Relaxed structures from a DFT study of S at the coincidence interface of Ru(0001) with β-Si3N4(0001)

They can include metastable forms and reference structures, such as a clean host or a free molecule. Learned potentials proposed many of the starting structures, and made any amorphous part.

A periodic cell (N96Ru149SSi72), relaxed in r2SCAN with the first 67 atoms held:
318
Lattice="13.5215 0 0 -6.7608 11.71 0 0 0 24.551" pbc="T T T"
Ru 2.24 0.791 0.638
Ru 4.955 5.45 0.638
Ru -3.128 5.488 0.618
Ru -0.438 5.472 0.638
Ru 6.314 7.772 0.618
Ru -3.189 10.163 0.618
Ru 4.944 0.763 0.735
Ru -0.457 0.888 0.662
Ru -1.814 3.144 0.735
Ru 6.22 3.066 0.662
Ru 9.002 3.11 0.68
Ru 7.588 5.405 0.707
Ru -1.715 7.775 0.707
Ru 0.995 7.759 0.662
Ru 3.627 7.806 0.735
Ru -0.434 10.147 0.68
Ru -5.877 10.243 0.707
Ru 4.95 10.166 0.68
Ru 7.614 0.785 0.839
Ru 10.392 0.82 0.839
Ru 3.578 3.05 0.823
Ru 0.849 3.183 0.823
Ru 2.329 5.48 0.823
Ru -4.508 7.808 0.788
Ru 2.273 10.108 0.839
N 11.282 1.07 21.818
N 2.063 1.39 21.819
N 6.953 1.432 21.818
N 4.525 4.998 21.819
N 0.169 5.326 21.819
N 8.827 5.316 21.804
N -2.257 8.893 21.804
N 2.044 9.211 21.818
N 6.948 9.215 21.804
Si 9.543 3.704 21.879
Si -1.563 5.524 21.944
Si 5.563 6.399 21.944
Si 5.194 9.401 21.879
Si -1.219 10.318 21.879
Si -4.003 11.5 21.944
N 4.497 0.027 22.009
Si 5.221 1.648 21.953
Si -1.186 2.462 21.953
N -2.228 3.9 22.009
Si 2.723 7.603 21.953
N 4.488 7.787 22.009
N 9.013 0.001 23.216
Si 10.805 0.17 23.215
Si 7.971 1.469 23.215
N 8.974 2.833 23.203
N 2.252 3.904 23.213
Si 8.375 6.158 23.232
N -4.508 7.808 23.184
Si -2.761 8.08 23.232
Si 7.904 9.185 23.232
Si 1.502 10.075 23.215
N -0.181 10.261 23.203
N 4.724 10.329 23.203
Si 1.597 2.174 23.281
Si 4.079 4.202 23.281
Si 1.082 5.337 23.281
N -0.166 2.264 23.372
N 4.882 2.631 23.372
N -2.109 6.414 23.38
N 6.606 6.427 23.38
N 2.041 6.818 23.372
N -4.501 10.583 23.38
Ru 10.336 3.921 2.738
Ru 4.981 8.601 2.737
Ru -1.809 10.899 2.736
Ru 0.91 1.541 2.777
Ru 3.591 1.507 2.806
Ru 6.285 1.572 2.788
Ru 11.731 1.578 2.788
Ru -0.498 3.94 2.805
Ru 2.249 3.905 2.819
Ru 4.963 3.927 2.78
Ru 7.645 3.89 2.761
Ru -1.834 6.236 2.847
Ru 0.872 6.245 2.78
Ru 9.005 6.202 2.758
Ru 3.654 6.264 2.807
Ru -3.124 8.606 2.759
Ru -0.436 8.587 2.764
Ru 2.256 8.566 2.787
Ru 7.621 8.611 2.757
Ru -4.493 10.914 2.846
Ru 6.297 10.946 2.764
Ru 8.989 1.583 2.862
Ru 6.309 6.271 2.853
Ru 0.89 10.901 2.862
Ru 3.629 10.938 2.862
Ru 2.238 0.776 4.907
Ru 4.952 0.77 4.933
Ru 7.634 0.78 4.931
Ru 10.359 0.795 4.929
Ru 13.056 0.78 4.92
Ru 0.876 3.116 4.92
Ru 3.606 3.11 4.925
Ru 6.299 3.12 4.939
Ru 9.001 3.142 4.924
Ru 11.693 3.122 4.932
Ru -0.466 5.468 4.91
Ru 2.24 5.481 4.925
Ru 4.954 5.464 4.916
Ru 7.65 5.456 4.913
Ru 10.342 5.456 4.924
Ru -1.813 7.816 4.908
Ru 0.891 7.806 4.927
Ru 3.6 7.813 4.95
Ru 6.289 7.817 4.926
Ru 9 7.803 4.927
Ru -3.153 10.142 4.924
Ru -0.481 10.138 4.923
Ru 2.252 10.132 4.933
Ru 4.963 10.13 4.926
Ru 7.643 10.143 4.91
Ru 2.234 3.905 7.038
Ru 11.72 1.548 7.075
Ru 0.882 1.568 7.081
Ru 3.593 1.577 7.086
Ru 6.295 1.584 7.093
Ru 9.004 1.561 7.08
Ru -0.453 3.89 7.085
Ru 4.935 3.901 7.09
Ru 7.652 3.913 7.076
Ru 10.36 3.889 7.074
Ru 0.886 6.246 7.088
Ru 3.572 6.239 7.088
Ru 6.292 6.24 7.097
Ru -1.822 6.255 7.082
Ru 8.991 6.254 7.052
Ru -3.192 8.581 7.06
Ru -0.469 8.596 7.069
Ru 2.22 8.578 7.095
Ru 4.937 8.581 7.099
Ru 7.649 8.569 7.056
Ru -4.527 10.925 7.08
Ru -1.81 10.94 7.068
Ru 0.882 10.93 7.08
Ru 3.584 10.926 7.079
Ru 6.293 10.928 7.059
Ru 7.611 10.102 9.148
Ru 2.23 0.806 9.152
Ru 4.942 0.848 9.206
Ru 7.647 0.79 9.196
Ru 10.356 0.771 9.208
Ru 13.072 0.757 9.237
Ru -1.764 3.077 9.203
Ru 3.601 3.129 9.241
Ru 9 3.118 9.189
Ru 6.295 3.16 9.239
Ru -0.456 5.456 9.159
Ru 4.926 5.454 9.166
Ru 7.655 5.48 9.193
Ru 10.33 5.47 9.152
Ru 0.835 7.807 9.249
Ru 3.52 7.758 9.212
Ru 6.291 7.763 9.206
Ru 8.991 7.796 9.248
Ru -1.843 7.865 9.154
Ru -3.17 10.137 9.152
Ru 2.221 10.144 9.208
Ru -0.458 10.157 9.212
Ru 4.932 10.168 9.187
Ru 0.878 3.088 9.25
Ru 2.198 5.482 9.251
Ru -1.858 6.283 11.112
Ru -4.526 10.897 11.11
Ru 8.998 1.576 11.231
Ru 2.229 3.904 11.241
Ru 10.48 3.901 11.217
Ru 4.817 8.552 11.221
Ru 3.563 10.893 11.239
Ru -1.888 11.034 11.213
Ru 11.699 1.421 11.286
Ru 6.41 1.632 11.278
Ru 4.937 3.939 11.322
Ru 7.704 3.896 11.297
Ru 0.812 6.211 11.347
Ru -3.13 8.647 11.317
Ru -0.573 8.584 11.335
Ru 2.122 8.658 11.288
Ru 7.636 8.686 11.32
Ru 6.362 10.887 11.288
Ru 0.921 10.989 11.26
Ru 0.955 1.509 11.362
Ru 3.567 1.684 11.371
Ru -0.368 3.887 11.365
Ru 3.472 6.175 11.368
Ru 9.083 6.164 11.363
S 6.74 6.538 11.391
N 2.122 1.395 13.219
N 4.609 5.024 13.168
N 0.176 5.298 13.223
N -2.12 8.771 13.221
N 11.368 1.199 13.33
N 6.842 1.367 13.319
Si 5.133 1.538 13.326
Si -1.172 2.602 13.328
Si 9.408 3.731 13.324
N 8.722 5.298 13.279
Si -1.556 5.588 13.279
Si 5.642 6.39 13.321
Si 2.876 7.533 13.322
N 4.668 7.849 13.312
N 2.184 9.098 13.333
N 7.029 9.339 13.273
Si 5.336 9.518 13.317
Si -1.121 10.171 13.305
Si -4.033 11.453 13.279
N 11.176 3.97 13.354
N -2.236 11.561 13.354
N 2.304 3.916 14.492
N 2.284 11.706 14.544
Si 10.797 0.248 14.622
Si 7.946 1.384 14.622
Si 1.607 2.305 14.615
Si 4.044 4.123 14.591
Si 1.23 5.301 14.615
N -4.469 7.818 14.602
Si -2.716 7.976 14.639
Si 1.627 10.062 14.625
N -0.138 2.533 14.727
N 4.703 2.496 14.713
N 8.963 2.826 14.714
Si 8.337 6.216 14.671
N -2.016 6.392 14.743
N 6.597 6.395 14.738
N 2.3 6.694 14.73
Si 8.025 9.247 14.664
N -0.13 10.228 14.707
N 4.763 10.348 14.706
N -4.49 10.657 14.749
N 4.542 0.008 16.108
N 11.298 1.052 16.111
N 2.053 1.442 16.096
N 6.997 1.424 16.11
Si 5.249 1.627 16.137
Si -1.179 2.474 16.139
Si 9.522 3.707 16.125
N -2.234 3.893 16.111
N 4.548 4.942 16.08
N 0.253 5.338 16.093
N 8.807 5.329 16.115
Si -1.509 5.508 16.141
Si 5.565 6.389 16.148
Si 2.767 7.616 16.144
N 4.526 7.815 16.106
N -2.217 8.849 16.092
N 2.062 9.229 16.118
N 7.007 9.248 16.107
Si 5.249 9.438 16.122
Si -1.177 10.279 16.116
Si -3.979 11.539 16.145
N 9.033 0.001 17.527
Si 10.79 0.196 17.535
Si 7.985 1.425 17.538
Si 1.559 2.293 17.537
N 2.275 3.909 17.512
Si 4.032 4.096 17.526
Si 1.23 5.334 17.537
Si 8.319 6.196 17.544
N -4.487 7.811 17.528
Si -2.728 7.996 17.527
Si 7.994 9.242 17.54
Si 1.56 10.093 17.54
N -0.201 2.461 17.583
N 4.762 2.489 17.573
N 9.015 2.865 17.559
N -1.996 6.383 17.574
N 6.554 6.367 17.581
N 2.259 6.769 17.581
N -0.202 10.267 17.556
N 4.76 10.293 17.554
N -4.5 10.685 17.579
N 4.517 0.007 19.027
N 11.299 1.037 18.98
N 2.031 1.428 18.984
N 6.993 1.452 18.978
Si 5.233 1.624 19.023
Si -1.196 2.477 19.025
Si 9.525 3.715 18.994
N -2.239 3.906 19.028
N 4.533 4.942 18.976
N 8.788 5.326 18.978
N 0.235 5.35 18.979
Si -1.525 5.521 19.02
Si 5.559 6.381 19.022
Si 2.758 7.617 19.029
N 4.517 7.806 19.028
N -2.226 8.844 18.968
N 2.024 9.226 18.984
N 6.995 9.257 18.971
Si 5.232 9.424 18.991
Si -1.201 10.288 18.988
Si -3.999 11.528 19.024
N 9.019 0.002 20.438
Si 10.782 0.183 20.406
Si 7.98 1.437 20.409
Si 1.544 2.288 20.418
N 9.024 2.866 20.421
N 2.259 3.906 20.438
Si 4.017 4.096 20.413
Si 1.214 5.332 20.419
Si 8.302 6.198 20.402
N -4.502 7.809 20.42
Si -2.746 7.994 20.396
Si 7.982 9.237 20.402
Si 1.533 10.095 20.409
N -0.226 10.283 20.422
N 4.737 10.275 20.418
N -0.211 2.464 20.472
N 4.743 2.488 20.466
N -2.023 6.383 20.463
N 6.545 6.375 20.468
N 2.245 6.764 20.47
N -4.506 10.668 20.466

A periodic cell (N96Ru149SSi72), relaxed in r2SCAN with the first 67 atoms held:
318
Lattice="13.5215 0 0 -6.7608 11.71 0 0 0 24.551" pbc="T T T"
Ru 2.24 0.791 0.638
Ru 4.955 5.45 0.638
Ru -3.128 5.488 0.618
Ru -0.438 5.472 0.638
Ru 6.314 7.772 0.618
Ru -3.189 10.163 0.618
Ru 4.944 0.763 0.735
Ru -0.457 0.888 0.662
Ru -1.814 3.144 0.735
Ru 6.22 3.066 0.662
Ru 9.002 3.11 0.68
Ru 7.588 5.405 0.707
Ru -1.715 7.775 0.707
Ru 0.995 7.759 0.662
Ru 3.627 7.806 0.735
Ru -0.434 10.147 0.68
Ru -5.877 10.243 0.707
Ru 4.95 10.166 0.68
Ru 7.614 0.785 0.839
Ru 10.392 0.82 0.839
Ru 3.578 3.05 0.823
Ru 0.849 3.183 0.823
Ru 2.329 5.48 0.823
Ru -4.508 7.808 0.788
Ru 2.273 10.108 0.839
N 11.282 1.07 21.818
N 2.063 1.39 21.819
N 6.953 1.432 21.818
N 4.525 4.998 21.819
N 0.169 5.326 21.819
N 8.827 5.316 21.804
N -2.257 8.893 21.804
N 2.044 9.211 21.818
N 6.948 9.215 21.804
Si 9.543 3.704 21.879
Si -1.563 5.524 21.944
Si 5.563 6.399 21.944
Si 5.194 9.401 21.879
Si -1.219 10.318 21.879
Si -4.003 11.5 21.944
N 4.497 0.027 22.009
Si 5.221 1.648 21.953
Si -1.186 2.462 21.953
N -2.228 3.9 22.009
Si 2.723 7.603 21.953
N 4.488 7.787 22.009
N 9.013 0.001 23.216
Si 10.805 0.17 23.215
Si 7.971 1.469 23.215
N 8.974 2.833 23.203
N 2.252 3.904 23.213
Si 8.375 6.158 23.232
N -4.508 7.808 23.184
Si -2.761 8.08 23.232
Si 7.904 9.185 23.232
Si 1.502 10.075 23.215
N -0.181 10.261 23.203
N 4.724 10.329 23.203
Si 1.597 2.174 23.281
Si 4.079 4.202 23.281
Si 1.082 5.337 23.281
N -0.166 2.264 23.372
N 4.882 2.631 23.372
N -2.109 6.414 23.38
N 6.606 6.427 23.38
N 2.041 6.818 23.372
N -4.501 10.583 23.38
Ru 10.338 3.919 2.737
Ru 4.984 8.603 2.736
Ru -1.806 10.902 2.735
Ru 0.915 1.542 2.776
Ru 3.595 1.51 2.807
Ru 6.288 1.571 2.788
Ru 11.733 1.576 2.789
Ru -0.494 3.944 2.808
Ru 2.255 3.904 2.82
Ru 4.966 3.926 2.78
Ru 7.648 3.891 2.763
Ru -1.828 6.238 2.836
Ru 0.877 6.246 2.779
Ru 9.007 6.204 2.756
Ru 3.656 6.266 2.809
Ru 6.311 6.271 2.844
Ru -3.119 8.612 2.755
Ru -0.432 8.59 2.761
Ru 2.258 8.569 2.786
Ru 7.623 8.613 2.757
Ru -4.49 10.919 2.843
Ru 6.299 10.947 2.763
Ru 8.991 1.583 2.862
Ru 0.893 10.903 2.862
Ru 3.632 10.939 2.863
Ru 2.246 0.779 4.909
Ru 4.956 0.776 4.935
Ru 7.641 0.782 4.932
Ru 10.36 0.789 4.933
Ru 13.065 0.778 4.925
Ru 0.884 3.118 4.921
Ru 3.614 3.117 4.93
Ru 6.304 3.122 4.93
Ru 9.007 3.144 4.922
Ru 11.7 3.126 4.927
Ru -0.46 5.476 4.909
Ru 2.252 5.477 4.919
Ru 4.957 5.465 4.913
Ru 7.659 5.458 4.909
Ru 10.347 5.455 4.908
Ru -1.806 7.826 4.895
Ru 0.899 7.813 4.924
Ru 3.605 7.816 4.935
Ru 6.299 7.818 4.924
Ru 9.008 7.809 4.903
Ru -0.475 10.145 4.923
Ru 2.258 10.138 4.933
Ru 4.969 10.134 4.924
Ru 7.646 10.15 4.907
Ru -3.149 10.152 4.921
Ru 2.248 3.912 7.044
Ru -1.836 6.277 7.048
Ru 9.015 6.258 7.046
Ru -3.18 8.596 7.043
Ru 7.667 8.576 7.047
Ru 11.734 1.521 7.061
Ru 0.888 1.556 7.074
Ru 3.605 1.585 7.097
Ru 6.307 1.587 7.097
Ru 9.014 1.567 7.083
Ru -0.443 3.896 7.072
Ru 4.95 3.902 7.093
Ru 7.663 3.902 7.07
Ru 10.363 3.898 7.058
Ru 3.575 6.238 7.098
Ru 6.31 6.242 7.085
Ru 0.918 6.253 7.061
Ru -0.455 8.605 7.059
Ru 2.229 8.582 7.088
Ru 4.935 8.585 7.075
Ru -4.523 10.935 7.081
Ru 0.893 10.939 7.086
Ru 3.596 10.921 7.09
Ru 6.295 10.921 7.069
Ru -1.802 10.951 7.069
Ru 11.731 3.039 9.12
Ru -0.474 5.547 9.11
Ru -1.839 7.884 9.13
Ru 2.234 0.819 9.159
Ru 7.661 0.802 9.213
Ru 10.367 0.758 9.218
Ru 4.953 0.855 9.215
Ru 0.91 3.073 9.228
Ru 9.03 3.119 9.213
Ru 4.922 5.451 9.166
Ru 7.724 5.454 9.158
Ru 10.348 5.485 9.155
Ru 0.851 7.805 9.242
Ru 3.524 7.773 9.221
Ru 6.313 7.81 9.151
Ru 9.005 7.81 9.228
Ru -3.169 10.149 9.155
Ru 2.229 10.138 9.221
Ru 4.94 10.145 9.215
Ru 7.615 10.097 9.152
Ru -0.451 10.166 9.204
Ru 13.077 0.738 9.266
Ru 3.624 3.142 9.271
Ru 6.325 3.167 9.259
Ru 2.209 5.479 9.282
S -0.351 4.087 10.857
Ru 6.358 6.255 11.11
Ru -4.544 10.921 11.114
Ru 10.647 3.918 11.216
Ru -1.917 6.375 11.153
Ru 4.894 8.457 11.224
Ru -1.875 11.035 11.217
Ru 11.706 1.344 11.328
Ru 9.038 1.505 11.267
Ru 6.432 1.645 11.29
Ru 2.264 3.889 11.289
Ru 7.745 3.989 11.327
Ru 9.044 6.194 11.319
Ru -3.129 8.648 11.307
Ru -0.559 8.592 11.32
Ru 2.111 8.634 11.293
Ru 7.594 8.571 11.306
Ru 6.384 10.833 11.349
Ru 3.524 10.914 11.274
Ru 0.924 10.989 11.262
Ru 0.938 1.472 11.42
Ru 3.537 1.652 11.396
Ru 4.942 3.986 11.35
Ru 0.763 6.17 11.377
Ru 3.515 6.156 11.412
N 2.129 1.395 13.232
N 4.505 5.031 13.222
N 8.734 5.257 13.227
N -2.146 8.761 13.228
N 7.021 9.365 13.224
N 11.252 1.17 13.346
N 6.832 1.384 13.322
Si 5.12 1.547 13.328
Si -1.188 2.486 13.322
Si 9.485 3.707 13.286
N -2.233 3.944 13.29
N 0.222 5.535 13.329
Si -1.489 5.606 13.303
Si 5.645 6.372 13.283
N 2.164 9.105 13.332
Si 5.312 9.53 13.319
Si -1.142 10.153 13.313
Si -4.03 11.446 13.287
Si 2.895 7.554 13.357
N 4.659 7.879 13.363
N -2.236 11.558 13.358
N 2.254 3.923 14.535
Si 7.939 1.395 14.622
Si 1.592 2.306 14.628
Si 3.993 4.119 14.623
Si 8.306 6.184 14.634
N -4.497 7.796 14.573
Si -2.743 7.955 14.64
Si 8.013 9.238 14.639
Si 1.601 10.05 14.639
N 2.247 11.694 14.576
Si 10.751 0.223 14.659
N -0.158 2.483 14.715
N 4.676 2.493 14.72
N 8.991 2.824 14.687
Si 1.237 5.368 14.664
N 6.579 6.36 14.739
N -0.151 10.21 14.712
N 4.756 10.35 14.72
N -4.497 10.645 14.747
N -2.063 6.366 14.757
N 2.354 6.71 14.77
N 4.533 0.001 16.111
N 11.277 1.048 16.124
N 2.043 1.435 16.103
N 6.99 1.441 16.108
Si 5.236 1.626 16.139
Si -1.194 2.465 16.139
Si 9.52 3.705 16.113
N -2.237 3.887 16.107
N 4.53 4.935 16.1
N 8.796 5.318 16.094
N 0.245 5.354 16.128
Si 5.562 6.373 16.145
N 4.54 7.817 16.134
N -2.236 8.837 16.091
N 2.059 9.227 16.129
N 7.006 9.247 16.091
Si 5.251 9.433 16.13
Si -1.195 10.267 16.12
Si -3.989 11.532 16.146
Si -1.519 5.506 16.152
Si 2.788 7.623 16.174
N 9.023 0 17.539
Si 10.781 0.192 17.549
Si 7.979 1.428 17.538
Si 1.552 2.289 17.542
N 2.266 3.905 17.531
Si 4.023 4.092 17.54
Si 8.31 6.185 17.529
N -4.496 7.802 17.519
Si -2.739 7.988 17.529
Si 7.989 9.234 17.531
Si 1.552 10.091 17.546
N -0.209 2.455 17.579
N 4.751 2.482 17.58
N 9.012 2.864 17.551
Si 1.226 5.335 17.558
N -2.009 6.377 17.584
N 6.549 6.355 17.582
N 2.263 6.768 17.601
N -0.211 10.26 17.556
N 4.759 10.293 17.56
N -4.506 10.678 17.579
N 4.511 0.002 19.03
N 11.294 1.036 18.986
N 2.024 1.423 18.986
N 6.988 1.452 18.979
Si 5.228 1.62 19.025
Si -1.199 2.475 19.025
Si 9.522 3.713 18.989
N -2.242 3.903 19.029
N 4.531 4.939 18.985
N 8.786 5.323 18.97
N 0.23 5.35 18.994
Si -1.53 5.519 19.027
Si 5.558 6.378 19.023
Si 2.759 7.617 19.04
N 4.517 7.805 19.039
N -2.233 8.841 18.968
N 2.022 9.225 18.989
N 6.994 9.253 18.967
Si 5.231 9.421 18.994
Si -1.207 10.284 18.99
Si -4.004 11.523 19.025
N 9.017 0.002 20.443
Si 10.779 0.181 20.41
Si 7.979 1.438 20.408
Si 1.542 2.287 20.419
N 9.022 2.866 20.419
N 2.258 3.904 20.445
Si 4.016 4.094 20.418
Si 1.214 5.331 20.425
Si 8.301 6.194 20.397
N -4.504 7.807 20.418
Si -2.75 7.992 20.397
Si 7.98 9.234 20.399
Si 1.53 10.096 20.411
N -0.228 10.282 20.422
N 4.737 10.275 20.421
N -0.212 2.463 20.472
N 4.74 2.486 20.469
N -2.027 6.382 20.468
N 6.545 6.373 20.469
N 2.245 6.762 20.477
N -4.509 10.666 20.468

A periodic cell (N96Ru150SSi72), relaxed in r2SCAN with the first 67 atoms held:
319
Lattice="13.5215 0 0 -6.7608 11.71 0 0 0 24.551" pbc="T T T"
Ru 2.24 0.791 0.638
Ru 4.955 5.45 0.638
Ru -3.128 5.488 0.618
Ru -0.438 5.472 0.638
Ru 6.314 7.772 0.618
Ru -3.189 10.163 0.618
Ru 4.944 0.763 0.735
Ru -0.457 0.888 0.662
Ru -1.814 3.144 0.735
Ru 6.22 3.066 0.662
Ru 9.002 3.11 0.68
Ru 7.588 5.405 0.707
Ru -1.715 7.775 0.707
Ru 0.995 7.759 0.662
Ru 3.627 7.806 0.735
Ru -0.434 10.147 0.68
Ru -5.877 10.243 0.707
Ru 4.95 10.166 0.68
Ru 7.614 0.785 0.839
Ru 10.392 0.82 0.839
Ru 3.578 3.05 0.823
Ru 0.849 3.183 0.823
Ru 2.329 5.48 0.823
Ru -4.508 7.808 0.788
Ru 2.273 10.108 0.839
N 11.282 1.07 21.818
N 2.063 1.39 21.819
N 6.953 1.432 21.818
N 4.525 4.998 21.819
N 0.169 5.326 21.819
N 8.827 5.316 21.804
N -2.257 8.893 21.804
N 2.044 9.211 21.818
N 6.948 9.215 21.804
Si 9.543 3.704 21.879
Si -1.563 5.524 21.944
Si 5.563 6.399 21.944
Si 5.194 9.401 21.879
Si -1.219 10.318 21.879
Si -4.003 11.5 21.944
N 4.497 0.027 22.009
Si 5.221 1.648 21.953
Si -1.186 2.462 21.953
N -2.228 3.9 22.009
Si 2.723 7.603 21.953
N 4.488 7.787 22.009
N 9.013 0.001 23.216
Si 10.805 0.17 23.215
Si 7.971 1.469 23.215
N 8.974 2.833 23.203
N 2.252 3.904 23.213
Si 8.375 6.158 23.232
N -4.508 7.808 23.184
Si -2.761 8.08 23.232
Si 7.904 9.185 23.232
Si 1.502 10.075 23.215
N -0.181 10.261 23.203
N 4.724 10.329 23.203
Si 1.597 2.174 23.281
Si 4.079 4.202 23.281
Si 1.082 5.337 23.281
N -0.166 2.264 23.372
N 4.882 2.631 23.372
N -2.109 6.414 23.38
N 6.606 6.427 23.38
N 2.041 6.818 23.372
N -4.501 10.583 23.38
Ru 10.333 3.925 2.737
Ru 4.977 8.604 2.734
Ru -1.815 10.904 2.736
Ru 0.907 1.547 2.784
Ru 3.587 1.513 2.806
Ru 6.279 1.573 2.787
Ru 11.728 1.584 2.784
Ru -0.502 3.947 2.8
Ru 2.247 3.908 2.819
Ru 4.958 3.928 2.78
Ru 7.641 3.895 2.76
Ru -1.837 6.242 2.842
Ru 0.867 6.25 2.776
Ru 9.001 6.208 2.757
Ru 3.646 6.267 2.806
Ru 6.303 6.273 2.838
Ru -3.127 8.615 2.756
Ru -0.442 8.592 2.765
Ru 2.246 8.57 2.781
Ru 7.618 8.619 2.757
Ru -4.497 10.922 2.847
Ru 6.292 10.951 2.76
Ru 8.983 1.588 2.859
Ru 0.88 10.906 2.86
Ru 3.621 10.944 2.856
Ru 2.23 0.787 4.913
Ru 4.939 0.781 4.943
Ru 7.623 0.787 4.926
Ru 10.347 0.808 4.919
Ru 13.049 0.792 4.918
Ru 0.867 3.126 4.921
Ru 3.597 3.121 4.933
Ru 6.289 3.128 4.927
Ru 11.686 3.136 4.936
Ru 8.994 3.154 4.918
Ru -0.475 5.481 4.908
Ru 2.231 5.487 4.921
Ru 4.943 5.471 4.909
Ru 7.647 5.466 4.904
Ru 10.335 5.465 4.92
Ru -1.825 7.826 4.904
Ru 0.877 7.815 4.923
Ru 3.581 7.821 4.919
Ru 6.286 7.824 4.908
Ru 8.993 7.817 4.913
Ru -0.497 10.15 4.925
Ru 2.23 10.141 4.923
Ru 4.948 10.14 4.913
Ru -3.166 10.153 4.926
Ru 7.631 10.161 4.907
Ru 2.226 3.92 7.043
Ru 8.987 6.279 7.05
Ru 4.909 8.58 7.037
Ru 7.639 8.584 7.039
Ru 6.263 10.935 7.045
Ru 3.545 10.951 7.047
Ru 0.882 1.587 7.097
Ru 3.576 1.592 7.102
Ru 6.275 1.596 7.094
Ru 8.985 1.578 7.074
Ru 11.692 1.573 7.061
Ru -0.468 3.912 7.072
Ru 4.924 3.911 7.088
Ru 7.641 3.917 7.061
Ru 10.345 3.907 7.073
Ru -1.833 6.274 7.082
Ru 0.876 6.262 7.086
Ru 3.554 6.251 7.081
Ru 6.289 6.258 7.076
Ru -3.208 8.608 7.054
Ru -0.49 8.613 7.077
Ru 2.196 8.592 7.077
Ru -4.542 10.946 7.082
Ru -1.845 10.949 7.079
Ru 0.849 10.946 7.081
Ru 10.318 5.496 9.148
Ru 6.273 7.844 9.143
Ru 4.83 10.119 9.096
Ru 7.588 10.11 9.119
Ru 2.21 0.82 9.204
Ru 7.625 0.807 9.2
Ru 10.33 0.79 9.188
Ru 13.042 0.792 9.16
Ru 4.917 0.868 9.224
Ru -1.778 3.101 9.197
Ru 0.875 3.115 9.236
Ru 8.983 3.128 9.2
Ru 6.294 3.183 9.238
Ru -0.469 5.479 9.159
Ru 4.903 5.469 9.151
Ru 7.692 5.473 9.152
Ru 0.819 7.824 9.245
Ru 3.495 7.785 9.2
Ru -1.878 7.886 9.163
Ru -3.231 10.156 9.196
Ru -0.505 10.176 9.221
Ru 2.168 10.159 9.201
Ru 3.6 3.149 9.266
Ru 2.192 5.496 9.257
Ru 8.964 7.838 9.254
Ru -1.87 6.294 11.121
Ru 6.333 6.284 11.092
Ru 6.17 10.845 11.103
Ru 9.002 1.522 11.248
Ru 10.467 3.929 11.208
Ru 4.849 8.513 11.219
Ru 3.483 10.952 11.204
Ru -1.94 11.063 11.228
Ru 11.662 1.449 11.253
Ru 6.392 1.671 11.269
Ru -0.389 3.92 11.329
Ru 2.223 3.923 11.255
Ru 4.952 4.013 11.345
Ru 7.67 4.022 11.315
Ru 0.802 6.23 11.343
Ru 9.011 6.202 11.309
Ru -0.592 8.587 11.346
Ru -3.165 8.652 11.338
Ru 2.096 8.677 11.291
Ru -4.669 10.895 11.267
Ru 0.86 11 11.276
Ru 3.584 1.712 11.425
Ru 3.522 6.186 11.373
Ru 7.547 8.597 11.358
Ru 0.968 1.612 11.537
S -6.319 11.573 12.865
N 4.55 5.018 13.227
N 0.219 5.304 13.221
N 8.708 5.256 13.232
N -2.083 8.761 13.225
N 11.362 1.219 13.317
N 6.899 1.36 13.302
N 2.364 1.463 13.282
Si 5.185 1.544 13.339
Si -1.13 2.59 13.321
Si 9.445 3.708 13.318
N 11.214 3.966 13.343
Si -1.513 5.579 13.277
Si 5.682 6.363 13.291
Si 2.902 7.552 13.332
N 4.665 7.849 13.342
N 2.202 9.112 13.322
Si 5.461 9.45 13.316
Si -1.048 10.145 13.299
N 7.107 8.998 13.373
Si -3.898 11.432 13.366
N -2.14 11.544 13.378
Si 10.843 0.229 14.607
Si 7.989 1.37 14.623
N 2.318 3.919 14.557
Si 4.054 4.111 14.628
Si 1.257 5.307 14.629
N -4.381 7.73 14.649
Si 1.665 10.055 14.636
N 2.329 11.691 14.552
Si 1.667 2.314 14.654
N -0.095 2.513 14.726
N 4.752 2.49 14.731
N 8.998 2.813 14.711
Si 8.343 6.163 14.656
N -1.95 6.368 14.746
N 2.315 6.706 14.731
Si -2.651 7.942 14.651
Si 8.112 9.132 14.718
N -0.086 10.209 14.721
N 4.849 10.336 14.674
N 6.614 6.334 14.755
N -4.377 10.564 14.791
N 11.336 1.03 16.101
N 2.08 1.407 16.116
N 7.034 1.408 16.109
Si -1.145 2.453 16.137
Si 9.554 3.687 16.128
N -2.201 3.87 16.11
N 4.558 4.932 16.108
N 0.281 5.325 16.104
N 8.832 5.296 16.113
Si -1.476 5.485 16.148
Si 5.593 6.364 16.149
Si 2.804 7.606 16.15
N 4.562 7.802 16.108
N -2.164 8.824 16.101
N 2.105 9.222 16.125
N 7.058 9.222 16.132
Si 5.298 9.421 16.111
Si -1.138 10.261 16.123
N -2.179 11.703 16.127
Si 5.286 1.615 16.15
Si -3.934 11.501 16.178
Si 10.82 0.18 17.528
Si 8.014 1.41 17.543
N 2.294 3.888 17.533
Si 4.05 4.083 17.542
Si 1.255 5.319 17.546
Si 8.342 6.177 17.538
N -4.458 7.793 17.542
Si -2.7 7.978 17.53
Si 1.591 10.083 17.544
N 4.793 10.281 17.543
N 2.302 11.699 17.531
Si 1.58 2.272 17.552
N -0.178 2.444 17.587
N 4.787 2.477 17.581
N 9.044 2.847 17.562
N 6.577 6.35 17.589
N -1.976 6.363 17.574
N 2.283 6.758 17.585
Si 8.023 9.222 17.567
N -0.171 10.257 17.566
N -4.469 10.664 17.608
N 11.317 1.026 18.976
N 2.046 1.415 18.999
N 7.01 1.443 18.977
Si 5.251 1.615 19.029
Si -1.181 2.467 19.024
Si 9.541 3.705 18.997
N -2.224 3.895 19.031
N 4.546 4.935 18.985
N 0.25 5.341 18.982
N 8.804 5.314 18.98
Si -1.511 5.51 19.023
Si 5.576 6.372 19.023
Si 2.775 7.608 19.032
N 4.534 7.798 19.029
N -2.204 8.833 18.969
N 2.044 9.218 18.991
N 7.01 9.247 18.983
Si 5.248 9.415 18.988
Si -1.181 10.279 18.991
Si -3.979 11.518 19.043
N -2.225 11.707 19.038
Si 10.79 0.178 20.403
Si 7.989 1.432 20.413
Si 1.549 2.287 20.422
N 9.032 2.861 20.423
N 2.266 3.902 20.446
Si 4.024 4.092 20.417
Si 1.221 5.329 20.424
Si 8.309 6.193 20.399
N -4.493 7.804 20.424
Si -2.737 7.989 20.395
Si 7.99 9.229 20.412
Si 1.541 10.092 20.409
N -0.216 10.279 20.428
N 4.745 10.271 20.414
N 2.267 11.708 20.44
N -0.205 2.46 20.475
N 4.75 2.484 20.467
N -2.016 6.378 20.462
N 6.553 6.371 20.473
N 2.253 6.759 20.473
N -4.497 10.66 20.477
